Relaxed surfaces of HfTi2Si3Fe6 (Immm)

Miller indices refer to the conventional cell with roughly a = 4.0 Å, b = 12.1 Å, c = 5.7 Å. A slab's termination, or an adsorbate's site, needn't be the most stable one. Unless it was free, the lattice is the bulk crystal's, which may come from another functional.

A (010) slab (12 Fe, 2 Hf, 6 Si and 4 Ti atoms), relaxed in r2SCAN+rVV10 with the first 8 atoms held:
24
Lattice="4.0301 0 0 0 5.7107 0 0 0 25.0797" pbc="T T F"
Hf 0 0 11.529
Fe 2.015 1.482 11.529
Si 0 2.855 11.529
Fe 2.015 4.229 11.529
Si 2.015 0 13.571
Fe 0 1.452 13.581
Ti 2.015 2.855 13.551
Fe 0 4.259 13.581
Ti 0 0 7.438
Si 0 2.855 7.523
Fe 2.015 1.518 7.593
Fe 2.015 4.193 7.593
Si 2.015 0 9.438
Fe 0 1.421 9.46
Ti 2.015 2.855 9.522
Fe 0 4.289 9.46
Ti 0 0 15.506
Fe 2.015 1.452 15.552
Si 0 2.855 15.6
Fe 2.015 4.259 15.552
Si 2.015 0 17.506
Fe 0 1.275 17.454
Fe 0 4.436 17.454
Hf 2.015 2.855 17.766

A (100) slab (36 Fe, 6 Hf, 18 Si and 12 Ti atoms), relaxed in r2SCAN+rVV10:
72
Lattice="5.7107 0 0 0 12.1018 0 0 0 25.0754" pbc="T T F"
Hf 0 0 7.279
Ti 0 4.012 7.446
Ti 0 8.09 7.446
Si 2.855 0 7.519
Si 2.855 4.053 7.533
Si 2.855 8.049 7.533
Fe 1.557 2.045 7.604
Fe 4.154 2.045 7.604
Fe 1.459 6.051 7.559
Fe 4.252 6.051 7.559
Fe 1.557 10.057 7.604
Fe 4.154 10.057 7.604
Fe 1.432 0 9.465
Fe 4.279 0 9.465
Si 0 2.015 9.454
Ti 2.855 2.02 9.546
Fe 1.375 4.003 9.506
Fe 4.336 4.003 9.506
Si 0 6.051 9.473
Fe 1.375 8.098 9.506
Fe 4.336 8.098 9.506
Si 0 10.087 9.454
Ti 2.855 10.081 9.546
Hf 2.855 6.051 9.552
Hf 0 0 11.512
Si 2.855 0 11.517
Fe 1.447 2.052 11.534
Fe 4.264 2.052 11.534
Ti 0 4.029 11.524
Si 2.855 4.008 11.545
Fe 1.368 6.051 11.546
Fe 4.343 6.051 11.546
Ti 0 8.073 11.524
Si 2.855 8.094 11.545
Fe 1.447 10.05 11.534
Fe 4.264 10.05 11.534
Fe 1.488 0 13.53
Fe 4.223 0 13.53
Si 0 2.043 13.53
Fe 1.409 3.999 13.541
Fe 4.302 3.999 13.541
Fe 1.409 8.103 13.541
Fe 4.302 8.103 13.541
Si 0 10.059 13.53
Ti 2.855 2.022 13.551
Si 0 6.051 13.558
Hf 2.855 6.051 13.563
Ti 2.855 10.08 13.551
Hf 0 0 15.523
Ti 0 4.03 15.53
Ti 0 8.071 15.53
Si 2.855 0 15.603
Fe 1.481 2.048 15.569
Fe 4.23 2.048 15.569
Si 2.855 4.036 15.622
Fe 1.424 6.051 15.611
Fe 4.287 6.051 15.611
Si 2.855 8.066 15.622
Fe 1.481 10.054 15.569
Fe 4.23 10.054 15.569
Fe 1.397 0 17.517
Fe 4.314 0 17.517
Si 0 1.998 17.542
Fe 1.299 4.006 17.472
Fe 4.412 4.006 17.472
Fe 1.299 8.095 17.472
Fe 4.412 8.095 17.472
Si 0 10.104 17.542
Ti 2.855 2.039 17.63
Si 0 6.051 17.557
Ti 2.855 10.063 17.63
Hf 2.855 6.051 17.797

A (132) slab (36 Fe, 6 Hf, 18 Si and 12 Ti atoms), relaxed in r2SCAN+rVV10:
72
Lattice="6.9876 0 0 0.0092 9.8783 0 0 0 25.1637" pbc="T T F"
Hf 4.664 6.562 7.317
Ti 2.327 3.301 7.484
Ti 6.992 9.866 7.486
Fe 2.358 0.797 7.593
Si 4.67 1.637 7.56
Fe 4.758 4.018 7.647
Si 6.989 4.918 7.587
Fe 2.219 5.814 7.648
Fe 0.111 7.338 7.649
Si 2.324 8.232 7.566
Fe 4.616 9.109 7.588
Fe 6.918 2.509 7.65
Fe 5.878 0.808 9.545
Si 1.141 1.642 9.505
Fe 3.484 2.509 9.5
Fe 1.17 4.104 9.515
Si 3.513 4.943 9.494
Fe 3.521 7.346 9.542
Si 5.833 8.2 9.507
Fe 1.107 9.052 9.544
Ti 5.825 3.282 9.589
Fe 5.814 5.759 9.552
Ti 1.166 6.576 9.588
Hf 3.499 9.87 9.589
Fe 2.364 5.779 11.54
Fe 6.966 7.413 11.541
Fe 2.301 0.781 11.623
Si 4.68 1.636 11.599
Fe 6.949 2.44 11.585
Hf 2.331 3.283 11.57
Fe 4.696 4.121 11.582
Si 6.961 4.928 11.56
Ti 4.667 6.572 11.557
Si 2.339 8.214 11.576
Fe 4.688 9.025 11.613
Ti 6.988 9.864 11.562
Fe 1.196 9.068 13.54
Fe 5.796 0.824 13.551
Si 1.158 1.635 13.588
Fe 3.519 2.436 13.623
Ti 5.818 3.277 13.607
Fe 1.133 4.07 13.623
Si 3.523 4.921 13.603
Fe 5.789 5.728 13.582
Hf 1.166 6.567 13.594
Fe 3.536 7.409 13.579
Si 5.804 8.213 13.565
Ti 3.506 9.863 13.602
Fe 2.39 0.797 15.62
Fe 6.964 2.503 15.622
Ti 2.331 3.273 15.575
Fe 4.671 4.09 15.612
Fe 2.327 5.745 15.649
Ti 4.659 6.567 15.575
Fe 4.607 9.041 15.619
Hf 6.995 9.857 15.575
Si 4.652 1.65 15.657
Si 6.972 4.906 15.669
Fe 0.013 7.341 15.664
Si 2.356 8.207 15.659
Fe 3.386 2.511 17.515
Fe 1.278 4.036 17.516
Fe 5.727 5.831 17.517
Fe 3.567 7.34 17.514
Fe 5.869 0.74 17.576
Si 1.173 1.617 17.598
Si 3.495 4.931 17.577
Si 5.815 8.212 17.604
Fe 1.14 9.052 17.571
Ti 1.17 6.548 17.68
Ti 3.502 9.861 17.678
Hf 5.821 3.287 17.847

A (121) slab (48 Fe, 8 Hf, 24 Si and 16 Ti atoms), relaxed in r2SCAN+rVV10:
96
Lattice="6.9896 0 0 -2.3421 13.7776 0 0 0 26.569" pbc="T T F"
Si 1.275 6.032 7.687
Ti 3.545 1.827 8.033
Fe 2.364 4.034 7.952
Ti 2.293 8.747 8.03
Fe 1.028 11.108 8.056
Fe 3.396 6.43 8.348
Fe 2.19 13.229 8.379
Si 4.621 4.383 8.505
Si 3.445 11.221 8.505
Hf -1.178 6.95 8.702
Hf -2.299 13.764 8.687
Fe 5.798 2.311 8.798
Fe 4.56 9.2 8.817
Fe -0.001 4.685 9.134
Fe -1.211 11.48 9.183
Si 1.174 2.588 9.399
Si -0.066 9.469 9.471
Fe 2.394 0.426 9.594
Fe 1.166 7.322 9.634
Ti 2.318 5.112 9.978
Ti 1.115 12.016 10.035
Fe 3.522 2.955 10.128
Fe 2.295 9.849 10.135
Si 4.703 0.781 10.346
Si 3.506 7.671 10.369
Fe 4.669 5.532 10.635
Fe 3.489 12.415 10.629
Ti 5.823 3.357 10.869
Ti 4.623 10.243 10.904
Fe -0.031 1.15 11.039
Fe -1.215 8.051 11.089
Si -0.03 5.895 11.32
Si -1.209 12.778 11.305
Fe 1.138 3.767 11.607
Fe -0.057 10.649 11.649
Hf 2.323 1.56 11.817
Hf 1.142 8.458 11.86
Fe 2.336 6.266 12.103
Fe 1.165 13.157 12.123
Si 3.499 4.163 12.312
Si 2.317 11.047 12.335
Fe 4.706 1.95 12.511
Fe 3.52 8.838 12.546
Ti 4.656 6.689 12.796
Ti 3.492 13.576 12.779
Fe 5.842 4.559 13.01
Fe 4.66 11.446 13.03
Si -0.001 2.361 13.265
Si -1.189 9.249 13.304
Fe 1.14 0.165 13.539
Fe -0.042 7.051 13.559
Ti 1.145 4.921 13.773
Ti -0.034 11.812 13.79
Fe 2.281 2.773 14.023
Fe 1.094 9.661 14.058
Si 3.483 0.563 14.234
Si 2.301 7.447 14.257
Fe 2.293 12.231 14.446
Fe 3.464 5.345 14.466
Hf 4.658 3.153 14.709
Hf 3.477 10.05 14.752
Fe 5.858 0.962 14.92
Fe 4.663 7.843 14.962
Si 5.831 5.716 15.249
Si 4.667 12.61 15.264
Fe 0.025 3.559 15.48
Fe -1.159 10.46 15.53
Ti 1.177 1.367 15.665
Ti -0.023 8.254 15.7
Fe 1.131 6.079 15.934
Fe -0.031 12.973 15.94
Si 2.294 3.94 16.2
Si 1.098 10.83 16.223
Fe 3.505 1.761 16.434
Fe 2.278 8.655 16.441
Ti 2.343 13.372 16.534
Ti 3.482 6.498 16.591
Fe 4.635 4.289 16.935
Fe 3.406 11.185 16.975
Si 5.866 2.142 17.098
Si 4.626 9.023 17.17
Fe 0.022 0.13 17.386
Fe 5.801 6.926 17.435
Fe 1.24 2.41 17.752
Fe 0.003 9.3 17.771
Hf -0.012 4.661 17.867
Hf -1.233 11.625 17.882
Si 2.355 0.389 18.064
Si 1.179 7.228 18.064
Fe 2.404 5.181 18.221
Fe 1.268 12.159 18.19
Fe 4.773 0.503 18.513
Ti 3.507 2.864 18.539
Ti 2.255 9.783 18.536
Fe 3.436 7.576 18.617
Si 4.525 5.579 18.882

A (010) slab (12 Fe, 2 Hf, 6 Si and 4 Ti atoms), relaxed in r2SCAN+rVV10:
24
Lattice="4.0301 0 0 0 5.7107 0 0 0 25.1546" pbc="T T F"
Ti 2.015 2.855 7.449
Si 2.015 0 7.523
Fe 0 1.381 7.576
Fe 0 4.33 7.576
Fe 2.015 1.506 9.529
Si 0 2.855 9.499
Fe 2.015 4.205 9.529
Hf 0 0 9.575
Si 2.015 0 11.603
Fe 0 1.456 11.61
Ti 2.015 2.855 11.561
Fe 0 4.255 11.61
Fe 2.015 1.399 13.545
Fe 2.015 4.311 13.545
Ti 0 0 13.594
Si 0 2.855 13.551
Fe 0 1.349 15.626
Hf 2.015 2.855 15.58
Fe 0 4.361 15.626
Si 2.015 0 15.656
Fe 2.015 1.475 17.578
Si 0 2.855 17.631
Fe 2.015 4.236 17.578
Ti 0 0 17.705

A (132) slab (54 Fe, 9 Hf, 27 Si and 18 Ti atoms), relaxed in r2SCAN+rVV10 with the first 36 atoms held:
108
Lattice="6.9876 0 0 0.0092 9.8783 0 0 0 31.2163" pbc="T T F"
Fe 5.8 0.821 13.556
Si 1.163 1.63 13.591
Fe 3.513 2.439 13.625
Ti 5.818 3.277 13.588
Fe 1.143 4.069 13.629
Si 3.517 4.923 13.603
Fe 5.785 5.732 13.59
Hf 1.167 6.569 13.591
Fe 3.538 7.407 13.591
Si 5.805 8.216 13.578
Fe 1.192 9.07 13.553
Ti 3.504 9.862 13.593
Fe 2.366 0.818 15.608
Si 4.634 1.627 15.595
Fe 0.02 2.481 15.57
Ti 2.333 3.273 15.611
Fe 4.638 4.111 15.573
Si 6.988 4.92 15.608
Fe 2.351 5.729 15.643
Ti 4.656 6.566 15.606
Fe 6.969 7.358 15.646
Si 2.355 8.212 15.621
Fe 4.623 9.022 15.608
Hf 6.993 9.859 15.608
Si 1.184 1.624 17.639
Fe 3.451 2.433 17.626
Hf 5.821 3.27 17.626
Fe 1.204 4.107 17.626
Si 3.472 4.916 17.613
Fe 5.846 5.771 17.588
Ti 1.171 6.563 17.628
Fe 3.476 7.4 17.591
Si 5.826 8.209 17.626
Ti 3.494 9.856 17.623
Fe 5.797 0.769 17.664
Fe 1.189 9.018 17.66
Hf 4.664 6.563 7.321
Ti 2.327 3.301 7.485
Ti 6.993 9.866 7.487
Fe 2.359 0.796 7.593
Si 4.67 1.637 7.56
Fe 6.917 2.509 7.65
Fe 4.757 4.018 7.647
Si 6.989 4.919 7.587
Fe 2.219 5.814 7.649
Si 2.324 8.232 7.568
Fe 4.616 9.108 7.589
Fe 0.111 7.338 7.651
Fe 5.878 0.808 9.547
Si 1.141 1.642 9.504
Fe 3.485 2.508 9.5
Fe 1.169 4.105 9.516
Si 3.512 4.943 9.494
Fe 3.521 7.346 9.546
Si 5.833 8.2 9.51
Fe 1.108 9.052 9.547
Ti 5.825 3.282 9.586
Fe 5.813 5.759 9.555
Ti 1.166 6.576 9.59
Hf 3.5 9.869 9.59
Fe 2.366 5.78 11.541
Fe 6.965 7.414 11.543
Fe 2.299 0.781 11.623
Si 4.68 1.634 11.599
Fe 6.95 2.439 11.581
Hf 2.33 3.282 11.567
Fe 4.696 4.122 11.578
Si 6.963 4.93 11.562
Ti 4.668 6.573 11.561
Si 2.339 8.214 11.579
Fe 4.688 9.023 11.616
Ti 6.988 9.862 11.564
Fe 2.301 0.816 19.6
Si 4.65 1.625 19.637
Fe 2.293 5.717 19.638
Hf 4.659 6.557 19.649
Fe 0.039 7.4 19.636
Si 2.309 8.205 19.618
Fe 4.69 9.059 19.593
Fe 0.024 2.425 19.673
Ti 2.321 3.266 19.655
Fe 4.623 4.06 19.676
Si 0.026 4.909 19.655
Ti 0.01 9.856 19.652
Ti 5.823 3.263 21.626
Ti 1.164 6.557 21.63
Hf 3.498 9.848 21.626
Fe 5.881 0.787 21.67
Si 1.156 1.64 21.707
Fe 3.468 2.493 21.67
Fe 1.176 4.08 21.661
Si 3.477 4.896 21.722
Fe 5.82 5.734 21.701
Fe 3.504 7.332 21.716
Si 5.848 8.198 21.712
Fe 1.111 9.031 21.669
Fe 2.373 0.731 23.627
Si 4.665 1.607 23.649
Fe 6.878 2.501 23.565
Fe 4.77 4.026 23.567
Si 6.988 4.921 23.629
Fe 2.232 5.821 23.57
Fe 0.072 7.331 23.567
Fe 4.63 9.043 23.623
Ti 4.662 6.539 23.732
Si 2.319 8.203 23.656
Ti 6.993 9.852 23.729
Hf 2.325 3.277 23.896

A (100) slab (54 Fe, 9 Hf, 27 Si and 18 Ti atoms), relaxed in r2SCAN+rVV10 with the first 36 atoms held:
108
Lattice="5.7107 0 0 0 12.1018 0 0 0 31.1206" pbc="T T F"
Fe 1.482 0 13.545
Fe 4.229 0 13.545
Si 0 2.043 13.545
Ti 2.855 2.022 13.545
Fe 1.403 3.999 13.545
Fe 4.307 3.999 13.545
Si 0 6.051 13.545
Hf 2.855 6.051 13.545
Fe 1.403 8.103 13.545
Fe 4.307 8.103 13.545
Si 0 10.059 13.545
Ti 2.855 10.08 13.545
Hf 0 0 15.56
Si 2.855 0 15.56
Fe 1.452 2.052 15.56
Fe 4.259 2.052 15.56
Ti 0 4.029 15.56
Si 2.855 4.008 15.56
Fe 1.374 6.051 15.56
Fe 4.337 6.051 15.56
Ti 0 8.073 15.56
Si 2.855 8.094 15.56
Fe 1.452 10.05 15.56
Fe 4.259 10.05 15.56
Fe 1.482 0 17.575
Fe 4.229 0 17.575
Si 0 2.043 17.575
Ti 2.855 2.022 17.575
Fe 1.403 3.999 17.575
Fe 4.307 3.999 17.575
Si 0 6.051 17.575
Hf 2.855 6.051 17.575
Fe 1.403 8.103 17.575
Fe 4.307 8.103 17.575
Si 0 10.059 17.575
Ti 2.855 10.08 17.575
Hf 0 0 7.281
Ti 0 4.011 7.446
Ti 0 8.091 7.446
Si 2.855 0 7.523
Si 2.855 4.05 7.533
Si 2.855 8.052 7.533
Fe 1.555 2.043 7.606
Fe 4.155 2.043 7.606
Fe 1.459 6.051 7.557
Fe 4.252 6.051 7.557
Fe 1.555 10.058 7.606
Fe 4.155 10.058 7.606
Fe 1.432 0 9.47
Fe 4.279 0 9.47
Si 0 2.013 9.456
Ti 2.855 2.019 9.549
Fe 1.375 4.002 9.506
Fe 4.336 4.002 9.506
Si 0 6.051 9.47
Hf 2.855 6.051 9.548
Fe 1.375 8.099 9.506
Fe 4.336 8.099 9.506
Si 0 10.089 9.456
Ti 2.855 10.083 9.549
Hf 0 0 11.519
Si 2.855 0 11.525
Fe 1.446 2.051 11.538
Fe 4.264 2.051 11.538
Ti 0 4.026 11.522
Si 2.855 4.006 11.542
Fe 1.366 6.051 11.538
Fe 4.344 6.051 11.538
Ti 0 8.076 11.522
Si 2.855 8.095 11.542
Fe 1.446 10.051 11.538
Fe 4.264 10.051 11.538
Hf 0 0 19.602
Si 2.855 0 19.596
Fe 1.446 2.051 19.583
Fe 4.264 2.051 19.583
Ti 0 4.026 19.598
Si 2.855 4.006 19.578
Fe 1.366 6.051 19.582
Fe 4.344 6.051 19.582
Ti 0 8.076 19.598
Si 2.855 8.095 19.578
Fe 1.446 10.051 19.583
Fe 4.264 10.051 19.583
Ti 2.855 2.019 21.571
Fe 1.375 4.002 21.614
Fe 4.336 4.002 21.614
Hf 2.855 6.051 21.573
Fe 1.375 8.099 21.614
Fe 4.336 8.099 21.614
Ti 2.855 10.083 21.571
Fe 1.432 0 21.65
Fe 4.279 0 21.65
Si 0 2.013 21.664
Si 0 6.051 21.651
Si 0 10.089 21.664
Fe 1.555 2.043 23.514
Fe 4.155 2.043 23.514
Fe 1.555 10.058 23.514
Fe 4.155 10.058 23.514
Si 2.855 0 23.597
Si 2.855 4.05 23.588
Fe 1.459 6.051 23.564
Fe 4.252 6.051 23.564
Si 2.855 8.052 23.588
Ti 0 4.011 23.675
Ti 0 8.091 23.675
Hf 0 0 23.839
